Relaxed structures from a DFT study of these cases:
- the W-N pair (W on Al's site and interstitial N) in Al (Fm-3m); 108-site supercell
- W on Al's site in Al (Fm-3m); 108-site supercell
- interstitial N in Al (Fm-3m); 108-site supercell

They can include metastable forms, forms that only their symmetry keeps from distorting, and reference structures, such as a clean host or a free molecule. Many lattices were held, and may come from another functional. Learned potentials proposed many of the starting structures, and made any amorphous part.

A supercell with W in place of Al and interstitial N (107 Al, 1 N and 1 W atoms), relaxed in r2SCAN with forces of up to 0.14 eV/Å left:
109
Lattice="0 0 11.9621 11.9621 0 0 0 11.9621 0" pbc="T T T"
Al 0.02 0 0.002
Al 3.937 0.013 0.042
Al 1.983 2.001 0.007
Al 6.017 1.979 0.021
Al 9.931 1.958 0.004
Al 3.986 3.991 0.006
Al 7.981 4.021 0.006
Al 1.99 5.978 0.005
Al 5.977 5.979 0.004
Al 7.98 7.942 0.005
Al 3.985 7.962 0.018
Al 11.957 7.974 0.003
Al 1.969 9.962 0.021
Al 6.027 9.994 0.038
Al 9.931 10.01 0.004
Al 1.985 0 2
Al 6.021 0.007 1.968
Al 9.928 0.002 1.953
Al 4.003 1.982 1.984
Al 7.978 1.958 1.956
Al 11.946 1.973 1.976
Al 1.994 3.983 1.999
Al 6.002 3.975 1.983
Al 9.95 3.967 1.976
Al 3.986 5.977 2.003
Al 7.972 5.983 1.994
Al 11.959 5.982 1.998
Al 1.988 7.972 2.002
Al 5.999 7.991 1.979
Al 9.95 7.997 1.976
Al 3.997 9.98 1.99
Al 7.978 10.01 1.956
Al 11.939 9.986 1.98
Al 3.983 0.005 3.976
Al 7.977 0 4.007
Al 11.96 0.002 3.985
Al 1.991 2.001 3.984
Al 5.998 1.979 3.966
Al 9.951 1.973 3.971
Al 3.998 3.971 3.974
Al 7.973 3.983 3.987
Al 11.951 3.974 3.976
Al 1.998 5.983 3.99
Al 5.977 5.978 3.982
Al 9.972 5.982 3.985
Al 4.005 7.987 3.973
Al 7.978 7.974 3.983
Al 11.951 7.991 3.976
Al 1.99 9.965 3.983
Al 6.003 9.983 3.958
Al 9.955 9.986 3.964
Al 5.988 0.005 5.946
Al 3.983 9.955 5.949
Al 1.98 0.001 5.968
Al 9.975 0 5.973
Al 3.992 2.002 5.975
Al 7.982 2.001 5.971
Al 11.958 2.001 5.978
Al 1.994 3.982 5.982
Al 5.976 3.986 5.976
Al 9.974 3.983 5.981
Al 0.002 5.983 5.986
Al 3.992 5.976 5.978
Al 7.979 5.978 5.977
Al 1.99 7.976 5.977
Al 5.979 7.962 5.966
Al 9.977 7.972 5.975
Al 7.995 9.962 5.957
Al 11.957 9.965 5.977
Al 3.937 0.044 7.924
Al 8.017 0.013 7.925
Al 6.073 9.911 7.907
Al 11.951 0.005 7.971
Al 1.988 2.002 7.979
Al 6.014 2.014 7.981
Al 9.958 1.982 7.99
Al 3.998 3.984 7.985
Al 7.981 3.991 7.973
Al 11.949 3.971 7.986
Al 1.99 5.976 7.98
Al 5.984 5.971 7.971
Al 9.978 5.977 7.973
Al 3.987 7.944 7.974
Al 7.993 7.962 7.972
Al 11.947 7.987 7.992
Al 1.962 9.955 7.971
Al 9.965 9.98 7.985
N 5.023 10.958 9.01
Al 1.958 0.005 9.976
Al 9.943 0.007 10.009
Al 3.994 2.014 10.002
Al 7.995 1.979 10.004
Al 11.941 1.979 9.986
Al 1.989 3.986 9.964
Al 6.006 3.987 9.993
Al 9.957 3.975 9.989
Al 3.983 5.971 9.972
Al 7.979 5.979 9.964
Al 11.957 5.978 9.965
Al 1.978 7.962 9.967
Al 6.008 7.953 9.996
Al 9.953 7.991 9.986
Al 8.013 9.994 10.015
Al 11.932 9.983 9.991
Al 6.067 0.106 10.055
Al 3.92 9.911 10.06
W 7.968 0.005 11.956
Al 0 3.983 11.96
Al 9.969 5.983 11.96

A supercell with W in place of Al (107 Al and 1 W atoms), relaxed in r2SCAN with forces of up to 0.13 eV/Å left:
108
Lattice="0 0 11.9621 11.9621 0 0 0 11.9621 0" pbc="T T T"
Al 0.025 0 0
Al 3.962 0 0
W 7.975 0 0
Al 1.994 1.993 0
Al 6.021 1.954 0
Al 9.928 1.954 0
Al 3.99 3.985 0
Al 7.975 4.013 0
Al 11.959 3.985 0
Al 1.994 5.981 0
Al 5.981 5.981 0
Al 9.968 5.981 0
Al 7.975 7.949 0
Al 3.99 7.978 0
Al 11.959 7.978 0
Al 1.994 9.969 0
Al 6.021 10.008 0
Al 9.928 10.008 0
Al 1.994 0 1.993
Al 6.021 0 1.954
Al 9.928 0 1.954
Al 4.007 1.975 1.975
Al 7.975 1.954 1.954
Al 11.942 1.975 1.975
Al 1.994 3.983 1.998
Al 6 3.968 1.975
Al 9.95 3.968 1.975
Al 3.992 5.981 1.998
Al 7.975 5.981 1.993
Al 11.958 5.981 1.998
Al 1.994 7.979 1.998
Al 6 7.994 1.975
Al 9.95 7.994 1.975
Al 4.007 9.987 1.975
Al 7.975 10.008 1.954
Al 11.942 9.987 1.975
Al 3.99 0 3.985
Al 7.975 0 4.013
Al 11.959 0 3.985
Al 1.994 1.998 3.983
Al 6 1.975 3.968
Al 9.95 1.975 3.968
Al 4.002 3.972 3.972
Al 7.975 3.985 3.985
Al 11.947 3.972 3.972
Al 1.994 5.981 3.984
Al 5.977 5.981 3.983
Al 9.972 5.981 3.983
Al 4.002 7.99 3.972
Al 7.975 7.978 3.985
Al 11.947 7.99 3.972
Al 1.994 9.964 3.983
Al 6 9.987 3.968
Al 9.95 9.987 3.968
Al 1.994 0 5.981
Al 5.981 0 5.981
Al 9.968 0 5.981
Al 3.992 1.998 5.981
Al 7.975 1.993 5.981
Al 11.958 1.998 5.981
Al 1.994 3.984 5.981
Al 5.977 3.983 5.981
Al 9.972 3.983 5.981
Al 3.991 5.981 5.981
Al 7.975 5.981 5.981
Al 11.958 5.981 5.981
Al 1.994 7.979 5.981
Al 5.977 7.979 5.981
Al 9.972 7.979 5.981
Al 3.992 9.964 5.981
Al 7.975 9.969 5.981
Al 11.958 9.964 5.981
Al 7.975 0 7.949
Al 3.99 0 7.978
Al 11.959 0 7.978
Al 1.994 1.998 7.979
Al 6 1.975 7.994
Al 9.95 1.975 7.994
Al 4.002 3.972 7.99
Al 7.975 3.985 7.978
Al 11.947 3.972 7.99
Al 1.994 5.981 7.979
Al 5.977 5.981 7.979
Al 9.972 5.981 7.979
Al 4.002 7.99 7.99
Al 7.975 7.978 7.978
Al 11.947 7.99 7.99
Al 1.994 9.964 7.979
Al 6 9.987 7.994
Al 9.95 9.987 7.994
Al 1.994 0 9.969
Al 6.021 0 10.008
Al 9.928 0 10.008
Al 4.007 1.975 9.987
Al 7.975 1.954 10.008
Al 11.942 1.975 9.987
Al 1.994 3.983 9.964
Al 6 3.968 9.987
Al 9.95 3.968 9.987
Al 3.992 5.981 9.964
Al 7.975 5.981 9.969
Al 11.958 5.981 9.964
Al 1.994 7.979 9.964
Al 6 7.994 9.987
Al 9.95 7.994 9.987
Al 4.007 9.987 9.987
Al 7.975 10.008 10.008
Al 11.942 9.987 9.987

A supercell with W in place of Al and interstitial N (107 Al, 1 N and 1 W atoms), relaxed in r2SCAN with forces of up to 0.17 eV/Å left:
109
Lattice="0 0 11.9621 11.9621 0 0 0 11.9621 0" pbc="T T T"
Al 0.03 0 0.002
Al 6.002 1.943 0.032
Al 1.995 1.992 0.001
Al 9.926 1.951 0.039
Al 0.002 3.989 0.002
Al 3.989 3.987 0
Al 7.975 4.018 0.002
Al 5.976 5.975 0.003
Al 9.967 5.983 0.001
Al 7.97 7.938 0.007
Al -0.001 7.977 0
Al 3.986 7.973 0.003
Al 1.988 9.963 0.003
Al 6.003 9.99 0.022
Al 9.918 9.99 0.032
Al 3.951 11.957 0.007
W 7.941 11.928 0.08
Al 3.998 1.976 1.98
Al 7.963 1.955 1.973
Al 11.946 1.974 1.973
Al 1.994 3.984 1.992
Al 5.997 3.97 1.978
Al 9.948 3.971 1.973
Al 3.99 5.978 1.996
Al 7.971 5.978 1.996
Al 11.959 5.981 1.992
Al 1.991 7.977 1.996
Al 5.993 7.982 1.981
Al 9.951 7.985 1.98
Al 3.995 9.981 1.981
Al 7.962 9.987 1.984
Al 11.945 9.984 1.978
Al 5.999 11.95 1.984
Al 1.99 11.959 1.996
Al 9.93 11.951 1.973
Al 0.001 0 3.977
Al 2.001 2.001 3.975
Al 5.992 1.976 3.974
Al 9.958 1.983 3.955
Al 4.006 3.971 3.974
Al 7.975 3.989 3.977
Al 11.952 3.978 3.962
Al 1.994 5.982 3.983
Al 5.98 5.978 3.987
Al 9.976 5.988 3.975
Al 3.998 7.985 3.978
Al 7.971 7.972 3.986
Al 11.946 7.993 3.974
Al 1.991 9.967 3.987
Al 5.988 9.976 3.98
Al 9.95 9.98 3.974
Al 3.985 11.958 3.986
Al 7.965 11.952 4.009
Al 0.027 2.003 5.945
Al 7.965 2.013 5.939
Al 9.977 4.014 5.945
Al 9.988 11.952 5.939
Al 1.998 0.002 5.979
Al 3.992 1.995 5.977
Al 2.004 3.989 5.973
Al 5.976 3.991 5.974
Al 0.001 5.992 5.973
Al 3.994 5.981 5.983
Al 7.976 5.985 5.979
Al 1.993 7.982 5.983
Al 5.975 7.975 5.98
Al 9.97 7.98 5.977
Al 0.004 9.963 5.974
Al 3.988 9.962 5.98
Al 7.973 9.954 5.975
Al 5.967 11.961 5.975
Al 10.079 2.104 7.859
Al 7.915 11.903 7.884
Al 0.032 0 7.963
Al 2.01 2.006 7.969
Al 5.962 1.987 7.984
Al 0.025 4.012 7.977
Al 4.002 3.977 7.99
Al 7.974 4.02 7.963
Al 2.004 5.991 7.975
Al 5.979 5.981 7.98
Al 9.98 5.998 7.969
Al 4.001 7.988 7.987
Al 7.971 7.969 7.976
Al 11.952 7.99 7.99
Al 9.962 9.95 7.984
Al 1.994 9.967 7.98
Al 5.986 9.974 7.998
Al 3.982 11.958 7.976
N 9.012 1.037 8.882
Al 0.021 1.988 9.988
Al 3.997 1.975 9.993
Al 1.999 3.988 9.962
Al 6.01 3.957 9.986
Al 9.963 4.009 9.988
Al 0.001 5.987 9.962
Al 3.995 5.98 9.967
Al 7.972 5.99 9.972
Al 1.993 7.983 9.967
Al 5.997 7.987 9.99
Al 9.95 7.984 9.993
Al 4 9.984 9.99
Al 7.96 9.984 10.035
Al 11.932 9.997 9.986
Al 5.997 11.947 10.035
Al 2.002 11.959 9.972
Al 7.94 1.954 10.091
Al 9.929 11.927 10.091
Al 1.992 5.98 11.958

A supercell with W in place of Al and interstitial N (107 Al, 1 N and 1 W atoms), relaxed in r2SCAN with forces of up to 0.15 eV/Å left:
109
Lattice="0 0 11.9621 11.9621 0 0 0 11.9621 0" pbc="T T T"
Al 3.994 3.979 -0.001
Al 1.989 5.977 0
Al 3.97 7.958 0.009
Al 11.954 7.982 -0.001
N 6.867 10.854 1.108
Al 9.953 0.018 1.942
Al 7.993 1.979 1.942
Al 1.989 0.004 1.997
Al 3.98 2.006 1.985
Al 11.957 1.983 1.974
Al 1.986 3.984 1.995
Al 5.997 3.973 1.978
Al 9.958 3.982 1.974
Al 3.983 5.966 1.998
Al 7.979 5.977 1.997
Al 11.959 5.973 1.995
Al 5.962 7.931 2.013
Al 1.978 7.97 1.998
Al 9.981 7.967 1.985
Al 3.944 9.95 2.013
Al 11.948 9.984 1.978
Al 5.905 0.106 2.07
Al 8.08 9.893 2.07
Al 7.978 0.003 4.028
Al 11.954 0.001 3.98
Al 1.99 1.995 3.987
Al 5.99 2.006 3.995
Al 9.959 1.985 3.964
Al 3.993 3.979 3.982
Al 7.976 3.979 3.98
Al 11.949 3.974 3.973
Al 1.989 5.976 3.986
Al 5.976 5.966 3.992
Al 9.97 5.977 3.987
Al 3.974 7.961 4.001
Al 7.966 7.958 4.004
Al 11.954 7.981 3.982
Al 5.962 9.95 4.031
Al 1.978 9.964 3.992
Al 9.981 9.977 3.995
Al 3.97 11.953 4.004
Al 1.989 0 5.986
Al 5.978 0.004 5.985
Al 9.975 0.003 5.967
Al 3.987 1.995 5.985
Al 7.977 2.001 5.967
Al 11.958 1.994 5.975
Al 1.995 3.984 5.98
Al 5.979 3.984 5.989
Al 9.969 3.983 5.975
Al 3.989 5.976 5.986
Al 7.975 5.977 5.986
Al 11.958 5.982 5.98
Al 1.989 7.977 5.986
Al 5.976 7.97 5.997
Al 9.97 7.975 5.985
Al 3.983 9.964 5.997
Al 7.979 9.965 5.985
Al 11.959 9.967 5.989
Al 7.982 0.007 7.932
Al 0.003 0.007 7.972
Al 3.994 0.001 7.983
Al 1.999 1.994 7.979
Al 6.001 1.983 7.98
Al 9.966 1.991 7.964
Al 4.002 3.974 7.988
Al 7.982 3.99 7.972
Al 11.957 3.982 7.98
Al 1.995 5.982 7.978
Al 5.979 5.973 7.978
Al 9.969 5.987 7.979
Al 3.993 7.981 7.983
Al 7.976 7.982 7.983
Al 11.949 7.989 7.988
Al 1.986 9.967 7.978
Al 5.997 9.984 7.989
Al 9.958 9.988 7.98
Al 2.008 0.003 9.961
Al 6.033 0.018 9.983
Al 9.974 0.029 9.963
Al 0.011 1.991 9.971
Al 4.011 1.985 9.978
Al 8.003 1.999 9.963
Al 1.999 3.983 9.968
Al 6.001 3.982 9.979
Al 9.966 3.998 9.971
Al 3.987 5.977 9.967
Al 7.977 5.995 9.961
Al 11.958 5.987 9.968
Al 1.99 7.975 9.967
Al 5.99 7.967 9.956
Al 9.959 7.998 9.978
Al 3.98 9.977 9.956
Al 7.993 10.02 9.983
Al 11.957 9.988 9.979
W 8.07 0.095 11.867
Al 6.033 1.979 11.944
Al 9.974 1.999 11.933
Al 5.905 9.893 11.856
Al 9.953 10.02 11.944
Al 0.042 0.007 11.955
Al 3.947 0.003 11.959
Al 2.008 2.001 11.96
Al 0.003 3.99 11.955
Al 7.982 4.03 11.955
Al 5.978 5.977 11.958
Al 9.975 5.995 11.96
Al 7.978 7.934 11.959
Al 1.989 9.965 11.958
